Relaxed structures from a DFT study of these cases:
- MoCl5 adsorbed on a full inhibitor layer of 1-octanethiol (bound by OctSH → C8H17S* + ½ H2; 5.9 per nm²) on bare Mo(110)
- the reaction [C8H17S]* + MoCl5 → Cl* + [C8H17S]MoCl4* at a full inhibitor layer of 1-octanethiol (bound by OctSH → C8H17S* + ½ H2; 5.9 per nm²) on bare Mo(110)
- the reaction MoCl5 → MoCl4* + Cl* at a full inhibitor layer of 1-octanethiol (bound by OctSH → C8H17S* + ½ H2; 5.9 per nm²) on bare Mo(110)
- MoCl5 adsorbed on a full inhibitor layer of 1-octanethiol (bound by OctSH → C8H17S* + ½ H2; 5.9 per nm²), less one molecule per cell, on bare Mo(110)
- the reaction [C8H17S]* + MoCl5 → Cl* + [C8H17S]MoCl4* at a full inhibitor layer of 1-octanethiol (bound by OctSH → C8H17S* + ½ H2; 5.9 per nm²), less one molecule per cell, on bare Mo(110)
- the reaction MoCl5 → MoCl5* (between the inhibitors) at a full inhibitor layer of 1-octanethiol (bound by OctSH → C8H17S* + ½ H2; 5.9 per nm²), less one molecule per cell, on bare Mo(110)
- the reaction MoCl5 → MoCl4* + Cl* at a full inhibitor layer of 1-octanethiol (bound by OctSH → C8H17S* + ½ H2; 5.9 per nm²), less one molecule per cell, on bare Mo(110)

They can include metastable forms and reference structures, such as a clean host or a free molecule. Learned potentials proposed many of the starting structures, and made any amorphous part.

A slab (C72Cl5H153Mo89S9, net moment 0.8 μB), relaxed in r2SCAN+rVV10 with the first 44 atoms held:
328
Lattice="12.9631 0 0 -6.1003 11.8623 0 0 0 37.5" pbc="T T F"
Mo 6.482 0 6
Mo 9.15 0.539 6
Mo 11.819 1.078 6
Mo 1.525 1.618 6
Mo 4.194 2.157 6
Mo 6.863 2.696 6
Mo 9.532 3.235 6
Mo -0.762 3.774 6
Mo 1.906 4.314 6
Mo 4.575 4.853 6
Mo 7.244 5.392 6
Mo -3.05 5.931 6
Mo -0.381 6.47 6
Mo 2.288 7.01 6
Mo 4.957 7.549 6
Mo 7.625 8.088 6
Mo -2.669 8.627 6
Mo 0 9.166 6
Mo 2.669 9.706 6
Mo 5.338 10.245 6
Mo -4.957 10.784 6
Mo -2.288 11.323 6
Mo 0 0 8.223
Mo 2.669 0.539 8.223
Mo 5.338 1.078 8.223
Mo 8.007 1.618 8.223
Mo 10.676 2.157 8.223
Mo 0.381 2.696 8.223
Mo 3.05 3.235 8.223
Mo 5.719 3.774 8.223
Mo 8.388 4.314 8.223
Mo -1.906 4.853 8.223
Mo 0.763 5.392 8.223
Mo 3.431 5.931 8.223
Mo 6.1 6.47 8.223
Mo 8.769 7.01 8.223
Mo -1.525 7.549 8.223
Mo 1.144 8.088 8.223
Mo 3.813 8.627 8.223
Mo 6.482 9.166 8.223
Mo -3.813 9.706 8.223
Mo -1.144 10.245 8.223
Mo 1.525 10.784 8.223
Mo 4.194 11.323 8.223
Mo 11.805 1.083 10.437
Mo 1.555 1.587 10.421
Mo 4.194 2.173 10.405
Mo -0.769 3.775 10.399
Mo 1.891 4.362 10.393
Mo 9.876 5.938 10.388
Mo 7.581 8.099 10.407
Mo -2.638 8.618 10.449
Mo 2.65 9.696 10.436
Mo -4.91 10.783 10.416
Mo 6.498 0.023 10.472
Mo 9.167 0.539 10.486
Mo 6.878 2.711 10.474
Mo 9.503 3.229 10.486
Mo 4.605 4.881 10.476
Mo 7.226 5.359 10.479
Mo -0.383 6.48 10.528
Mo 2.277 7.018 10.52
Mo 4.954 7.57 10.46
Mo -0.02 9.152 10.509
Mo 5.353 10.258 10.461
Mo -2.263 11.34 10.453
Mo 5.393 1.11 12.548
Mo 0.494 2.685 12.472
Mo 3.068 3.244 12.504
Mo 8.725 7.027 12.491
Mo -3.782 9.711 12.544
Mo -1.926 4.801 12.576
Mo 3.398 5.906 12.594
Mo 6.548 9.211 12.574
Mo 4.194 11.297 12.639
Mo 10.765 2.18 12.655
Mo 5.665 3.751 12.718
Mo 8.396 4.33 12.698
Mo 0.704 5.279 12.714
Mo -1.69 7.461 12.728
Mo 3.862 8.713 12.72
Mo -1.07 10.172 12.675
Mo 1.651 10.784 12.652
Mo -5.975 11.852 12.654
Mo 2.737 0.589 12.752
Mo 8.078 1.663 12.773
Mo 6.099 6.463 12.799
Mo 1.165 8.005 12.878
S -0.668 3.689 14.325
Cl 11.524 0.58 14.379
S 3.866 2.138 14.438
S 9.738 6.069 14.399
S 5.486 8.156 14.433
S 1.897 6.257 14.512
S -4.537 11.048 14.45
Cl -0.036 11.672 14.5
S -0.782 8.662 14.559
S 6.473 4.968 14.668
Cl 2.391 9.243 14.727
Mo 2.383 11.713 14.975
S 8.639 2.229 15.168
H 1.961 2.203 15.851
H 4.469 5.636 15.862
H 8.01 6.653 15.895
H 10.667 3.88 16.001
C 9.089 6.722 16.028
H -3.584 7.77 16.025
H -2.608 9.238 15.983
C 3.007 2.44 16.055
C -1.213 3.815 16.095
C 5.312 5.002 16.142
H 0.169 6.589 16.075
C -1.533 9.321 16.128
H -1.264 10.377 16.12
H 6.758 11.381 16.13
H 3.067 3.516 16.214
H 4.961 3.976 16.232
C 1.248 6.515 16.221
C 5.649 8.6 16.233
H 5.789 9.679 16.208
C -5.117 11.405 16.188
H 1.271 0.574 16.378
H 6.619 1.648 16.372
H 6.914 3.388 16.35
H -0.822 4.778 16.423
C 7.373 2.423 16.499
H 1.617 7.502 16.504
H 6.575 8.122 16.553
H 3.605 8.846 16.72
Cl 4.155 11.481 16.746
H 11.647 1.765 16.756
H 3.532 0.582 17.007
H 1.259 4.5 17.011
H 4.179 7.224 17.044
H -4.841 9.447 17.045
H 0.245 2.538 17.062
C -0.837 2.701 17.05
C 4.448 8.28 17.103
Cl 1.171 11.062 17.133
C 3.604 1.657 17.208
H 9.16 4.969 17.243
H -2.313 5.882 17.235
H 4.676 1.872 17.284
C 1.61 5.499 17.281
C 9.564 5.986 17.255
H 0.083 8.654 17.329
C -4.633 10.493 17.291
H 2.697 5.433 17.382
C 6.014 5.426 17.423
H 6.315 6.47 17.365
C -1.005 8.679 17.389
H -3.554 10.582 17.419
H 6.941 4.856 17.539
H -1.356 7.649 17.484
H 8.797 1.516 17.832
C 8.056 2.32 17.852
H 8.603 3.25 18.046
H 1.839 1.878 18.427
C -1.319 3.107 18.444
H 10.582 3.358 18.386
H 6.548 10.994 18.394
C 2.923 2.015 18.525
H -0.097 5.919 18.53
C 9.177 6.691 18.55
H 2.553 9.199 18.545
H -1.042 10.515 18.498
C 0.997 5.948 18.608
H 8.092 6.825 18.597
H -3.358 7.698 18.555
C 4.626 8.72 18.56
C -1.369 9.478 18.635
H 5.055 9.723 18.563
C -5.343 10.885 18.588
H 3.057 3.086 18.709
H -0.812 4.032 18.737
H 4.771 4.209 18.696
C 5.175 5.228 18.682
H 4.311 5.899 18.669
H 6.611 1.095 18.846
H 1.242 7.002 18.762
H -2.453 9.503 18.769
H 1.1 0.019 18.88
C 7.099 2.061 19.009
H 6.309 2.821 19.038
H 5.325 8.065 19.091
C 3.268 8.785 19.263
H 11.206 1.2 19.357
H 2.932 7.77 19.51
H 7.403 8.956 19.536
H 3.198 0.17 19.621
H -0.095 1.725 19.565
C 11.832 2.08 19.554
C 3.423 1.238 19.739
H -2.232 5.739 19.695
H 4.514 1.31 19.796
H 1.12 4.113 19.75
H 9.182 4.935 19.788
C 1.446 5.157 19.828
C 9.652 5.927 19.778
H 0.36 8.899 19.766
C 7.841 9.936 19.758
H 2.541 5.128 19.861
H 6.384 6.482 19.95
C -0.73 8.901 19.887
H -4.05 9.764 19.898
H 6.821 4.787 20.002
C 5.963 5.47 19.963
H -1.027 7.85 19.998
H 8.647 1.303 20.287
C 7.842 2.049 20.337
H 3.786 10.567 20.359
H 8.336 3.019 20.481
C 3.21 9.647 20.524
H 2.173 9.975 20.674
H 1.714 1.751 20.949
C 11.495 2.696 20.908
H 10.472 3.087 20.88
C 2.81 1.764 21.032
H 6.183 10.612 20.965
H 3.077 2.822 21.142
H -0.824 3.571 21.062
H -0.171 5.81 21.091
C 0.926 5.769 21.123
C 9.364 6.637 21.091
H 8.298 6.888 21.145
H -3.065 7.595 21.113
C -1.102 9.663 21.149
C 7.271 10.493 21.055
H -0.732 10.693 21.078
H 4.668 4.302 21.217
C 5.12 5.303 21.217
H 4.286 6.015 21.19
H 1.255 6.815 21.179
H -2.195 9.747 21.213
H -5.293 11.504 21.195
H 6.518 0.769 21.449
C 6.965 1.767 21.546
H 6.126 2.477 21.565
H 4.731 8.665 21.719
C 3.674 8.957 21.8
H 3.111 8.021 21.924
H 10.954 0.916 21.996
H -0.315 1.34 22.125
C 11.638 1.768 22.105
H 7.106 8.689 22.234
H -3.2 11.831 22.229
C 3.226 1.015 22.292
H 9.189 4.864 22.291
H -2.159 5.531 22.256
C 9.744 5.811 22.312
H -4.281 9.448 22.299
C 7.605 9.665 22.288
H 4.32 0.985 22.357
H 1 3.999 22.35
C 1.368 5.033 22.379
H 2.462 4.958 22.393
C -0.583 9.012 22.422
H 0.515 8.982 22.401
H 6.757 4.806 22.523
C 5.903 5.497 22.507
H 6.33 6.508 22.525
H -0.907 7.963 22.451
H 8.555 1.132 22.848
C 7.73 1.857 22.858
H 8.199 2.847 22.931
C 3.478 9.816 23.043
H 4.086 10.724 22.951
H 2.436 10.159 23.08
C 11.366 2.483 23.423
H 10.36 2.912 23.395
H 1.569 1.699 23.48
H -0.915 3.337 23.511
C 2.663 1.656 23.555
H 2.992 2.7 23.599
H -0.198 5.822 23.617
C 9.472 6.524 23.629
C 7.227 10.367 23.585
H 6.153 10.571 23.589
H -0.763 10.775 23.632
H -5.249 11.347 23.604
H 4.598 4.292 23.71
C 0.892 5.711 23.657
H 1.29 6.733 23.688
H 8.418 6.82 23.662
H -2.917 7.458 23.659
H -2.149 9.719 23.705
C -1.052 9.72 23.684
C 5.059 5.287 23.756
H 4.231 6.006 23.754
H 6.371 0.655 24.003
C 6.869 1.627 24.091
H 6.068 2.377 24.114
H 4.84 8.685 24.296
C 3.822 9.082 24.331
H 3.147 8.236 24.488
H 10.84 0.723 24.576
C 11.505 1.589 24.647
H -0.439 1.209 24.748
C 3.065 0.941 24.838
H 9.223 4.748 24.844
C 9.801 5.676 24.849
C 7.609 9.585 24.833
H -3.356 11.759 24.827
H 0.869 3.953 24.93
C 1.285 4.964 24.924
H -2.104 5.399 24.868
H 7.122 8.606 24.851
H -4.275 9.407 24.874
H 4.15 0.947 24.966
H 2.371 4.87 25.003
C 5.857 5.42 25.044
H -0.816 8.049 25.047
C -0.511 9.096 24.962
H 0.583 9.121 24.975
H 6.676 4.696 25.072
H 6.298 6.416 25.132
H 3.749 9.732 25.206
H 8.423 0.887 25.405
C 7.663 1.673 25.388
H 8.183 2.629 25.499
H 11.254 2.126 25.564
H 2.622 1.417 25.715
H 7.322 10.115 25.743
H 0.928 5.478 25.819
H 9.576 6.203 25.779
H -0.867 9.622 25.85
H 5.235 5.254 25.925
H 7.022 1.539 26.261

A slab (C64ClH136Mo88S8), relaxed in r2SCAN+rVV10 with the first 44 atoms held:
297
Lattice="12.9631 0 0 -6.1003 11.8623 0 0 0 37.5" pbc="T T F"
Mo 6.482 0 6
Mo 9.15 0.539 6
Mo 11.819 1.078 6
Mo 1.525 1.618 6
Mo 4.194 2.157 6
Mo 6.863 2.696 6
Mo 9.532 3.235 6
Mo -0.762 3.774 6
Mo 1.906 4.314 6
Mo 4.575 4.853 6
Mo 7.244 5.392 6
Mo -3.05 5.931 6
Mo -0.381 6.47 6
Mo 2.288 7.01 6
Mo 4.957 7.549 6
Mo 7.625 8.088 6
Mo -2.669 8.627 6
Mo 0 9.166 6
Mo 2.669 9.706 6
Mo 5.338 10.245 6
Mo -4.957 10.784 6
Mo -2.288 11.323 6
Mo 0 0 8.223
Mo 2.669 0.539 8.223
Mo 5.338 1.078 8.223
Mo 8.007 1.618 8.223
Mo 10.676 2.157 8.223
Mo 0.381 2.696 8.223
Mo 3.05 3.235 8.223
Mo 5.719 3.774 8.223
Mo 8.388 4.314 8.223
Mo -1.906 4.853 8.223
Mo 0.763 5.392 8.223
Mo 3.431 5.931 8.223
Mo 6.1 6.47 8.223
Mo 8.769 7.01 8.223
Mo -1.525 7.549 8.223
Mo 1.144 8.088 8.223
Mo 3.813 8.627 8.223
Mo 6.482 9.166 8.223
Mo -3.813 9.706 8.223
Mo -1.144 10.245 8.223
Mo 1.525 10.784 8.223
Mo 4.194 11.323 8.223
Mo 4.203 2.154 10.436
Mo 9.553 3.236 10.426
Mo -0.766 3.777 10.444
Mo 1.884 4.342 10.403
Mo 9.885 5.956 10.434
Mo 4.942 7.567 10.444
Mo -0.021 9.185 10.425
Mo 2.652 9.707 10.431
Mo 0.384 11.847 10.436
Mo 9.164 0.546 10.479
Mo 11.806 1.084 10.457
Mo 1.528 1.589 10.459
Mo 6.885 2.692 10.467
Mo 4.616 4.851 10.463
Mo 7.239 5.386 10.474
Mo -0.375 6.469 10.467
Mo 2.278 7.006 10.462
Mo 7.593 8.084 10.468
Mo -2.68 8.621 10.452
Mo 5.333 10.262 10.482
Mo -4.938 10.793 10.476
Mo -2.306 11.333 10.451
Mo 5.397 1.063 12.55
Mo 0.441 2.692 12.536
Mo 3.052 3.255 12.524
Mo -1.926 4.823 12.543
Mo 8.028 1.612 12.56
Mo 8.408 4.264 12.604
Mo 3.415 5.893 12.572
Mo -1.526 7.568 12.644
Mo 1.159 8.054 12.589
Mo 6.502 9.141 12.598
Mo -3.805 9.712 12.604
Mo -1.113 10.196 12.593
Mo 4.129 11.256 12.601
Mo 2.721 0.592 12.748
Mo 10.718 2.163 12.717
Mo 8.843 7.017 12.664
Mo 3.838 8.633 12.654
Mo 1.544 10.789 12.654
Mo -6.077 11.847 12.737
Mo 5.681 3.727 12.758
Mo 0.713 5.344 12.765
Mo 6.134 6.454 12.761
S 4.16 2.251 14.374
S -0.687 3.866 14.372
S 6.97 4.934 14.447
S 1.98 6.668 14.385
S 5.334 8.102 14.518
S -4.531 11.235 14.512
Cl 11.17 0.471 14.615
S 0.237 10.008 14.606
S -2.754 6.946 14.695
H 6.457 9.94 15.628
H -2.293 9.104 15.746
H 6.713 0.239 15.8
H 3.991 4.021 15.94
H 2.583 2.978 16.011
C 3.676 2.981 16.024
C 5.953 9.048 16.002
C 0.019 11.208 16.014
H -1.039 11.487 16.021
H 1.893 1.152 16.08
C -1.021 4.334 16.136
C 1.697 7.221 16.113
C -2.854 8.216 16.051
H 2.152 8.213 16.143
C 1.352 0.211 16.168
H 0.285 0.441 16.217
H -2.109 4.413 16.182
C 6.434 4.966 16.216
H -0.616 5.346 16.213
H 5.458 5.459 16.173
H 0.615 7.359 16.183
H -3.907 8.492 16.158
H 4.038 9.934 16.306
H 6.299 3.923 16.508
H 6.686 8.406 16.495
H 7.665 6.65 16.76
C 4.792 9.402 16.902
H 5.335 2.2 17.149
H 0.603 3.289 17.107
H 3.319 6.204 17.089
C 4.248 2.3 17.245
H -0.941 2.447 17.179
C -0.476 3.438 17.229
H 1.786 5.344 17.183
C 7.349 5.692 17.184
C 2.238 6.342 17.216
H -1.236 7.373 17.18
H 1.501 10.263 17.242
H 3.863 1.278 17.32
H 8.262 5.11 17.35
C -2.305 7.577 17.318
H 4.315 8.484 17.268
C 0.435 10.512 17.297
H -3.234 11.043 17.302
H -0.091 9.551 17.365
H -4.824 10.31 17.393
C -4.303 11.273 17.371
H -2.777 6.596 17.451
H 5.728 11.16 17.714
C 5.202 10.274 18.086
H 3.333 11.289 18.21
H 5.665 6.449 18.281
H 4.268 4.112 18.404
H 6.815 0.403 18.525
C 3.905 3.083 18.508
C 6.591 5.896 18.497
C 1.944 7.026 18.547
H 2.365 8.039 18.518
H -1.986 9.349 18.518
H 2.02 1.146 18.63
H 2.813 3.167 18.597
C -0.767 4.105 18.574
H -0.33 5.112 18.566
H 0.859 7.17 18.638
C -2.503 8.386 18.592
C 0.161 11.318 18.56
H -0.902 11.591 18.594
C 1.503 0.18 18.657
H 0.434 0.421 18.696
H -1.851 4.258 18.665
H -3.566 8.626 18.707
H 5.91 9.73 18.726
H 6.271 4.913 18.867
C 3.977 10.706 18.878
H 3.407 9.808 19.142
H 7.586 7.631 19.313
C 7.336 6.608 19.618
H 5.566 2.404 19.695
H 0.815 3.203 19.731
H 3.537 6.137 19.691
H -0.942 7.449 19.749
C 4.472 2.464 19.777
C -0.268 3.368 19.808
H 8.289 6.1 19.81
C 2.458 6.313 19.786
C -2.021 7.635 19.83
H -0.016 9.604 19.847
H 1.588 10.285 19.788
C 0.53 10.556 19.826
H 11.016 0.477 19.935
H 4.125 1.426 19.864
H -0.721 2.37 19.858
H 1.995 5.322 19.867
H -2.488 6.643 19.852
H -3.135 11.066 19.9
C -4.206 11.303 19.928
H -4.725 10.336 19.965
C 4.234 11.506 20.15
H 9.39 0.102 20.469
H 5.572 7.181 20.716
C 6.506 6.632 20.898
C 4.097 3.228 21.038
H 4.453 4.262 20.958
H -0.133 5.138 21.023
C 2.179 7.122 21.045
H 2.679 8.097 20.962
H 6.844 0.447 21.054
H 2.063 1.218 21.125
H 3.003 3.301 21.105
C -0.58 4.137 21.087
H 6.208 5.602 21.135
H 1.106 7.349 21.096
C -2.316 8.358 21.135
H -1.825 9.339 21.133
H 5.797 10.338 21.103
C 0.264 11.324 21.111
C 1.581 0.234 21.188
H 0.503 0.434 21.232
H -1.664 4.301 21.15
H -3.39 8.565 21.195
H -0.812 11.524 21.207
C 4.779 10.688 21.317
H 4.166 9.784 21.439
H 7.435 8.279 21.942
C 7.208 7.218 22.115
H 5.732 2.535 22.257
C 4.638 2.6 22.315
H 0.982 3.29 22.307
H 3.683 6.214 22.286
C 2.612 6.443 22.334
H 8.175 6.717 22.254
H -0.814 7.362 22.318
H 1.838 10.409 22.255
H 4.283 1.564 22.39
H -0.548 2.451 22.422
C -0.103 3.451 22.359
H 2.103 5.475 22.427
H -2.389 6.608 22.388
C -1.887 7.585 22.374
H 0.294 9.599 22.399
C 0.759 10.592 22.35
H -3.001 11.189 22.417
H 11.491 0.507 22.506
H -4.569 10.427 22.549
C -4.077 11.406 22.47
C 4.775 11.47 22.625
H 3.757 11.828 22.822
H 5.448 7.644 23.27
C 6.38 7.079 23.386
H 4.614 4.39 23.498
H 6.085 6.029 23.499
H 2.852 8.248 23.471
H 7.051 0.474 23.589
H 2.239 1.331 23.636
C 4.242 3.363 23.571
H 3.15 3.451 23.609
C -0.439 4.233 23.621
H 0.022 5.226 23.563
C 2.328 7.289 23.567
H 1.261 7.54 23.589
H 6.282 10.282 23.624
C 0.486 11.345 23.645
C 1.737 0.361 23.722
H -1.52 4.409 23.656
C -2.186 8.327 23.67
H -3.255 8.563 23.706
H -1.668 9.294 23.656
H -0.592 11.528 23.733
H 0.666 0.585 23.771
C 5.274 10.659 23.811
H 4.631 9.795 23.995
C 7.11 7.532 24.641
H 7.423 8.576 24.56
H 5.306 11.253 24.727
H 8.009 6.934 24.808
H 2.066 10.443 24.825
C 4.752 2.721 24.853
H 5.843 2.656 24.851
H 1.084 3.35 24.891
C 0.006 3.532 24.897
H 3.793 6.39 24.89
C 2.723 6.611 24.872
H -0.719 7.33 24.925
C -1.791 7.55 24.918
C 0.986 10.609 24.88
H 4.364 1.706 24.964
H -0.486 2.561 25.002
H 2.19 5.665 24.997
H -2.317 6.593 24.967
H 0.51 9.629 24.971
H -2.858 11.294 24.979
C -3.926 11.528 25.003
H -4.461 10.585 25.141
H 6.479 7.445 25.528
H 4.453 3.292 25.734
H 2.495 7.24 25.735
H -0.228 4.124 25.784
H -2.023 8.107 25.828
H 0.78 11.168 25.795
H 1.988 0.287 25.882

A molecule (C8Cl4H17MoS, net moment 1 μB), relaxed in r2SCAN+rVV10:
31
C8Cl4H17MoS
C 0.076 1.618 4.894
C -0.815 0.862 3.918
C -0.211 0.764 2.523
C -1.093 0.012 1.535
C -0.486 -0.084 0.141
C -1.378 -0.835 -0.841
C -0.834 -0.881 -2.27
C 0.427 -1.728 -2.375
S 1.043 -1.837 -4.087
H -0.372 1.677 5.887
H 0.257 2.638 4.549
H 1.048 1.129 4.996
H -1.007 -0.147 4.298
H -1.792 1.353 3.854
H 0.767 0.272 2.585
H -0.018 1.774 2.14
H -2.07 0.505 1.471
H -1.287 -0.998 1.917
H 0.494 -0.568 0.214
H -0.295 0.924 -0.246
H -1.549 -1.856 -0.479
H -2.361 -0.354 -0.867
H -1.592 -1.287 -2.945
H -0.612 0.134 -2.611
H 0.219 -2.769 -2.111
H 1.231 -1.358 -1.744
Mo 2.245 -0.071 -4.752
Cl 0.991 1.612 -5.573
Cl 2.303 -1.085 -6.83
Cl 2.195 0.926 -2.651
Cl 4.475 -0.34 -4.542
